Relaxed structures: Fm-3m Al(100) on C2/c Li3TaO4(001)

9 cells of Al(100) on 2 of Li3TaO4(001), with [01-1] along [100]; the film is strained by +0.2% and −0.1% in the plane and +0.0% along its normal. The learned potential PET-MAD placed the film on the substrate, for up to three pairs of terminations. DFT then relaxed up to 6 Å on each side of the interface, with the rest of the substrate held and the rest of the film rigid, and the same atoms of each slab alone.

The interface (Al54Li60O80Ta20), relaxed in r2SCAN+rVV10:
214
Lattice="5.9516 5.9714 0 -5.9912 5.9714 0 0 0 46.08" pbc="T T F"
O -0.949 3.635 7.089
O -3.479 6.938 7.133
O 2.492 6.938 7.133
O -0.969 9.607 7.089
Li 0.892 2.075 7.294
Li -2.321 5.215 7.341
Li 3.65 5.215 7.341
Li 0.873 8.047 7.294
Li 0.328 5.115 7.37
Li 0.308 11.086 7.37
O -0.701 0.812 7.498
O -0.721 6.783 7.498
Ta -2.029 2.138 7.563
O -3.65 3.66 7.576
O 2.321 3.66 7.576
Ta -2.049 8.109 7.563
O -2.255 2.321 9.445
O 0.756 5.145 9.432
Li -3.846 6.714 9.415
Li 2.125 6.714 9.415
O -2.275 8.293 9.445
O 0.736 11.117 9.432
Li -0.452 0.715 9.514
Ta 2.016 3.764 9.473
Li -0.472 6.687 9.514
Ta 1.996 9.735 9.473
O 0.841 2.291 9.568
O -2.344 5.139 9.605
O 3.627 5.139 9.605
O 0.821 8.263 9.568
Li -0.775 3.753 9.659
Li -0.795 9.725 9.659
O -3.632 3.819 11.471
O 2.339 3.819 11.471
O -0.824 6.645 11.511
O 5.147 6.645 11.511
Li -2.291 8.23 11.511
Li 3.681 8.23 11.511
Li 0.757 1.998 11.557
Ta -2.261 5.429 11.567
Ta 3.711 5.429 11.567
O -3.675 6.668 11.627
O 2.296 6.668 11.627
Li 0.737 7.97 11.557
O -0.828 3.833 11.666
Li -5.246 5.319 11.676
Li 0.726 5.319 11.676
O -0.848 9.804 11.666
Li 2.236 3.648 13.54
O -2.173 5.127 13.531
O 3.798 5.127 13.531
Li 2.216 9.62 13.54
O 0.669 2.297 13.573
Ta -0.755 3.532 13.62
Li -3.76 6.976 13.628
Li 2.211 6.976 13.628
O 0.65 8.268 13.573
Ta -0.775 9.503 13.62
O -2.179 2.3 13.677
O 0.639 5.145 13.719
Li -0.758 6.706 13.724
Li 5.213 6.706 13.724
O -2.199 8.271 13.677
O 0.619 11.117 13.719
O -0.673 3.829 15.586
Li -2.239 5.22 15.582
Li 3.733 5.22 15.582
O -3.809 6.656 15.629
O 2.163 6.656 15.629
O -0.693 9.8 15.586
O -3.796 3.807 15.732
O 2.175 3.807 15.732
Ta -5.036 5.227 15.685
Ta 0.936 5.227 15.685
Li -2.519 8.221 15.677
Li 3.452 8.221 15.677
O -0.645 0.669 15.775
Li 0.829 2.236 15.766
O -0.665 6.641 15.775
Li 0.809 8.208 15.766
O 0.63 5.307 17.646
O 0.61 11.278 17.646
Li -3.487 3.726 17.744
Li -0.844 3.74 17.656
Li 2.484 3.726 17.744
Ta -0.97 6.72 17.736
Ta 5.001 6.72 17.736
O -2.21 8.14 17.689
O 3.761 8.14 17.689
Li -0.864 9.711 17.656
O 0.658 2.147 17.835
O -2.198 5.292 17.792
O 3.774 5.292 17.792
Li -3.768 6.727 17.839
Li 2.204 6.727 17.839
O 0.639 8.119 17.835
O -0.654 0.831 19.702
O 2.164 3.676 19.745
Li -5.248 5.242 19.697
Li 0.723 5.242 19.697
O -0.674 6.802 19.702
O 2.144 9.648 19.745
Ta 0.74 2.445 19.801
O -0.685 3.679 19.848
Li -2.246 4.971 19.793
Li 3.725 4.971 19.793
Ta 0.72 8.416 19.801
O -0.704 9.651 19.848
Li -2.251 2.328 19.881
O -3.833 6.82 19.891
O 2.139 6.82 19.891
Li -2.271 8.299 19.881
O 0.809 2.143 21.759
O -2.331 5.277 21.804
O 3.638 5.288 21.817
Ta -3.751 6.519 21.848
Li -0.753 6.627 21.778
Li 5.205 6.638 21.773
O 0.799 8.117 21.761
Li -3.73 3.716 21.932
Li 2.246 3.723 21.92
Li -0.761 3.97 21.857
O -5.179 5.293 21.903
O 0.809 5.289 21.924
Ta 2.22 6.533 21.863
O -2.389 8.125 21.948
Li -0.788 9.953 21.855
O 3.613 8.145 21.974
Li 0.757 2.254 23.755
O -3.678 6.784 23.824
O 2.308 6.831 23.826
O -0.859 9.63 23.817
O -0.801 3.681 23.897
Li -2.167 5.207 23.875
Li 0.5 5.192 23.948
Ta -2.057 8.187 23.936
Li 0.748 8.208 23.87
Li 0.473 11.194 23.902
O -0.784 0.843 24.007
Ta -2.032 2.254 23.962
Li 3.814 5.222 23.959
O -0.834 6.753 23.975
O 2.25 3.565 24.093
O -3.605 3.714 24.062
Li -3.834 6.693 25.848
O -2.294 8.281 25.848
O -2.345 2.352 25.886
Li 2.205 6.728 25.919
O 0.71 11.075 25.86
Ta 2.213 3.869 26.044
O 0.788 5.084 25.953
O 3.614 5.125 25.979
Li 5.166 6.404 26.031
Li -0.479 6.753 26.025
O 0.799 8.274 25.976
Li -0.825 9.712 26.046
Ta 1.982 9.722 26.019
Li -0.847 3.859 26.188
O -2.521 5.149 26.524
O 1.089 2.264 26.643
Al -2.574 5.547 28.312
Al 1.165 1.871 28.418
Al 3.214 3.779 28.947
Al 1.24 5.748 28.994
Al 5.249 5.788 29.001
Al -0.786 7.651 28.97
Al 3.243 7.696 28.98
Al 1.293 9.685 28.966
Al -0.737 3.731 29.156
Al -4.676 5.755 30.776
Al -2.783 7.694 30.768
Al -0.752 9.703 30.846
Al -0.711 1.719 30.905
Al 1.282 3.716 30.88
Al -2.751 3.761 30.89
Al 3.239 5.724 30.899
Al -0.772 5.762 30.901
Al 1.237 7.725 30.894
Al 1.268 1.738 32.763
Al -0.734 3.739 32.792
Al 3.25 3.715 32.77
Al -2.74 5.742 32.764
Al 1.236 5.722 32.779
Al 5.25 5.727 32.778
Al -0.77 7.719 32.782
Al 3.24 7.728 32.783
Al 1.229 9.731 32.774
Al -0.73 1.749 34.803
Al -2.727 3.739 34.803
Al 1.254 3.739 34.803
Al -4.724 5.73 34.803
Al -0.743 5.73 34.803
Al 3.238 5.73 34.803
Al -2.74 7.72 34.803
Al 1.241 7.72 34.803
Al -0.756 9.711 34.803
Al 1.26 1.748 36.814
Al -0.737 3.738 36.814
Al 3.244 3.738 36.814
Al -2.734 5.729 36.814
Al 1.247 5.729 36.814
Al 5.228 5.729 36.814
Al -0.75 7.719 36.814
Al 3.231 7.719 36.814
Al 1.234 9.71 36.814
Al -0.729 1.746 38.842
Al -2.726 3.737 38.842
Al 1.255 3.737 38.842
Al -4.723 5.727 38.842
Al -0.742 5.727 38.842
Al 3.239 5.727 38.842
Al -2.739 7.718 38.842
Al 1.242 7.718 38.842
Al -0.755 9.708 38.842

The strained slab of Fm-3m Al(100) alone (Al54), relaxed in r2SCAN+rVV10:
54
Lattice="5.9516 5.9714 0 -5.9912 5.9714 0 0 0 24" pbc="T T F"
Al 1.259 1.76 7.122
Al -0.738 3.75 7.122
Al 3.243 3.75 7.122
Al -2.735 5.741 7.122
Al 1.246 5.741 7.122
Al 5.227 5.741 7.122
Al -0.751 7.731 7.122
Al 3.23 7.731 7.122
Al 1.232 9.721 7.122
Al -0.732 1.76 9.069
Al -2.729 3.75 9.069
Al 1.252 3.75 9.069
Al -4.726 5.741 9.069
Al -0.745 5.741 9.069
Al 3.236 5.741 9.069
Al -2.742 7.731 9.069
Al 1.239 7.731 9.069
Al -0.758 9.722 9.069
Al 1.259 1.76 10.978
Al -0.738 3.75 10.978
Al 3.243 3.75 10.978
Al -2.735 5.741 10.978
Al 1.246 5.741 10.978
Al 5.226 5.741 10.978
Al -0.752 7.731 10.978
Al 3.229 7.731 10.978
Al 1.232 9.722 10.978
Al -0.732 1.76 13.009
Al -2.729 3.751 13.009
Al 1.252 3.75 13.009
Al -4.726 5.741 13.009
Al -0.745 5.741 13.009
Al 3.236 5.741 13.009
Al -2.742 7.731 13.009
Al 1.239 7.731 13.009
Al -0.759 9.722 13.009
Al 1.258 1.759 15.021
Al -0.739 3.749 15.021
Al 3.242 3.749 15.021
Al -2.736 5.74 15.021
Al 1.245 5.74 15.021
Al 5.226 5.74 15.021
Al -0.752 7.73 15.021
Al 3.229 7.73 15.021
Al 1.232 9.721 15.021
Al -0.731 1.758 17.049
Al -2.728 3.748 17.049
Al 1.253 3.748 17.049
Al -4.725 5.739 17.049
Al -0.744 5.739 17.049
Al 3.237 5.739 17.049
Al -2.741 7.729 17.049
Al 1.24 7.729 17.049
Al -0.757 9.719 17.049

The interface (Al54Li60O80Ta20), relaxed in r2SCAN+rVV10:
214
Lattice="5.9516 5.9714 0 -5.9912 5.9714 0 0 0 46.08" pbc="T T F"
O -2.341 5.465 7.086
O 3.631 5.465 7.086
O 0.967 1.977 7.161
O 0.948 7.949 7.161
Li -0.744 0.831 7.291
Li -0.764 6.803 7.291
Li 2.076 3.593 7.381
Li -0.892 4.143 7.391
Li 2.057 9.565 7.381
Li -0.911 10.114 7.391
O -5.174 5.197 7.524
O 0.797 5.197 7.524
Ta -3.845 6.519 7.581
Ta 2.126 6.519 7.581
O -2.349 8.183 7.601
O 3.622 8.183 7.601
Li 0.748 2.277 9.413
Li 0.728 8.248 9.413
Ta -2.023 2.307 9.497
O -0.812 3.726 9.46
Li 0.451 5.229 9.535
O -3.658 6.741 9.464
O 2.314 6.741 9.464
Ta -2.043 8.278 9.497
O -0.832 9.697 9.46
Li 0.431 11.2 9.535
O -0.793 0.869 9.581
O -3.654 3.642 9.629
O 2.318 3.642 9.629
O -0.812 6.841 9.581
Li -2.142 5.285 9.707
Li 3.829 5.284 9.707
O 0.794 5.15 11.538
Li -3.842 6.729 11.533
Li 2.13 6.729 11.533
O -2.369 8.306 11.493
O 3.602 8.306 11.493
O 0.774 11.122 11.538
Li -0.503 0.767 11.585
Ta 2.029 3.725 11.59
Li -0.523 6.738 11.585
Ta 2.009 9.696 11.59
O 0.797 2.309 11.655
Li -0.767 3.742 11.703
O -2.329 5.137 11.694
O 3.643 5.137 11.694
O 0.777 8.28 11.655
Li -0.787 9.714 11.703
Li 0.752 1.988 13.646
Li -2.251 2.259 13.551
O -3.647 3.819 13.555
O 2.324 3.819 13.555
O -0.829 6.665 13.598
O 5.142 6.665 13.598
Li 0.732 7.959 13.646
Li -2.27 8.23 13.551
O -0.835 3.837 13.744
Li -5.244 5.316 13.734
Li 0.727 5.316 13.734
Ta -2.254 5.432 13.654
Ta 3.718 5.433 13.654
O -3.678 6.667 13.701
O 2.294 6.667 13.701
O -0.855 9.809 13.744
Li 2.236 3.648 15.624
O -2.173 5.127 15.615
O 3.798 5.127 15.615
Li 2.216 9.62 15.624
O 0.669 2.297 15.658
Ta -0.755 3.532 15.705
Li -3.76 6.976 15.712
Li 2.211 6.976 15.712
O 0.65 8.268 15.658
Ta -0.775 9.503 15.705
O -2.179 2.3 15.761
O 0.639 5.145 15.803
Li -0.758 6.706 15.808
Li 5.213 6.706 15.808
O -2.199 8.271 15.761
O 0.619 11.117 15.803
O -0.673 3.829 17.67
Li -2.239 5.22 17.666
Li 3.733 5.22 17.666
O -3.809 6.656 17.713
O 2.163 6.656 17.713
O -0.693 9.8 17.67
Li 0.829 2.236 17.85
O -3.796 3.807 17.816
O 2.175 3.807 17.816
Ta -5.036 5.227 17.769
Ta 0.936 5.227 17.769
Li -2.519 8.221 17.762
Li 0.809 8.208 17.85
Li 3.452 8.221 17.762
O -0.645 0.669 17.859
O -0.665 6.641 17.859
Li -0.844 3.74 19.74
O 0.63 5.307 19.73
Li -0.864 9.711 19.74
O 0.61 11.278 19.73
Li -3.487 3.726 19.828
Li 2.484 3.726 19.828
Ta -0.97 6.72 19.82
Ta 5.001 6.72 19.82
O -2.21 8.14 19.773
O 3.761 8.14 19.773
O 0.658 2.147 19.919
O -2.198 5.292 19.876
O 3.774 5.292 19.876
Li -3.768 6.727 19.923
Li 2.204 6.727 19.923
O 0.639 8.119 19.919
O -0.655 0.824 21.786
O 2.164 3.673 21.833
Li -5.251 5.234 21.776
Li 0.723 5.253 21.816
O -0.684 6.808 21.789
O 2.134 9.648 21.832
Ta 0.739 2.444 21.881
O -0.682 3.677 21.925
Li -2.242 4.998 21.874
Li 3.721 4.979 21.89
Li -2.277 8.296 21.939
Ta 0.716 8.406 21.891
O -0.711 9.645 21.938
Li -2.252 2.319 21.962
O -3.828 6.821 21.972
O 2.135 6.834 21.986
O 0.826 2.131 23.828
Li -3.709 3.714 23.908
Li -0.779 4.009 23.899
O -2.337 5.286 23.878
O 3.625 5.254 23.933
Ta -3.768 6.51 23.942
Li 5.205 6.62 23.896
Li -0.765 6.686 23.94
O 0.783 8.148 23.862
Li -0.796 9.921 23.918
Li 2.227 3.723 24.015
O -5.162 5.245 24.033
O 0.794 5.298 23.993
Ta 2.22 6.526 23.967
O 3.587 8.159 24.034
O -2.4 8.19 24.141
O -0.776 3.639 25.782
O -0.791 0.798 25.937
Li 0.755 2.279 25.851
O -3.721 6.759 25.886
O 2.316 6.837 25.878
Ta -1.987 2.245 25.998
Li -2.172 5.164 26.032
Li 0.445 5.223 25.997
O -0.882 6.805 25.995
Li 3.713 5.242 26.145
Li -5.379 5.433 26.134
Ta -2.172 8.149 26.124
Li 0.824 8.197 26.116
O 2.232 3.542 26.397
O -3.434 3.578 26.53
O -0.923 9.589 26.532
Al 1.765 3.735 28.181
Al -3.275 3.689 28.358
Al -0.748 9.722 28.474
Al -0.919 2.082 28.858
Al -0.679 5.242 28.888
Al -2.621 7.521 28.929
Al -4.91 5.793 28.98
Al 3.277 5.823 28.998
Al 1.027 7.543 29.018
Al 1.198 1.805 30.728
Al 3.23 3.687 30.722
Al -2.799 5.601 30.78
Al 1.196 5.585 30.84
Al 3.137 7.756 30.837
Al 1.121 9.67 30.793
Al 5.166 5.714 30.858
Al -0.831 7.645 30.873
Al -0.814 3.675 30.971
Al 1.217 3.686 32.738
Al -4.783 5.695 32.72
Al 3.16 5.689 32.732
Al -2.83 7.665 32.709
Al 1.175 7.659 32.737
Al -0.832 9.666 32.717
Al -0.793 1.685 32.765
Al -2.83 3.697 32.751
Al -0.808 5.688 32.771
Al 1.189 1.702 34.75
Al -0.808 3.692 34.75
Al 3.172 3.692 34.75
Al -2.805 5.683 34.75
Al 1.175 5.683 34.75
Al 5.156 5.683 34.75
Al -0.822 7.673 34.75
Al 3.159 7.673 34.75
Al 1.162 9.664 34.75
Al -0.802 1.701 36.761
Al -2.799 3.691 36.761
Al 1.182 3.691 36.761
Al -4.796 5.682 36.761
Al -0.815 5.682 36.761
Al 3.166 5.682 36.761
Al -2.812 7.672 36.761
Al 1.168 7.672 36.761
Al -0.829 9.662 36.761
Al 1.19 1.699 38.789
Al -0.807 3.69 38.789
Al 3.173 3.69 38.789
Al -2.804 5.68 38.789
Al 1.176 5.68 38.789
Al 5.157 5.68 38.789
Al -0.821 7.671 38.789
Al 3.16 7.671 38.789
Al 1.163 9.661 38.789
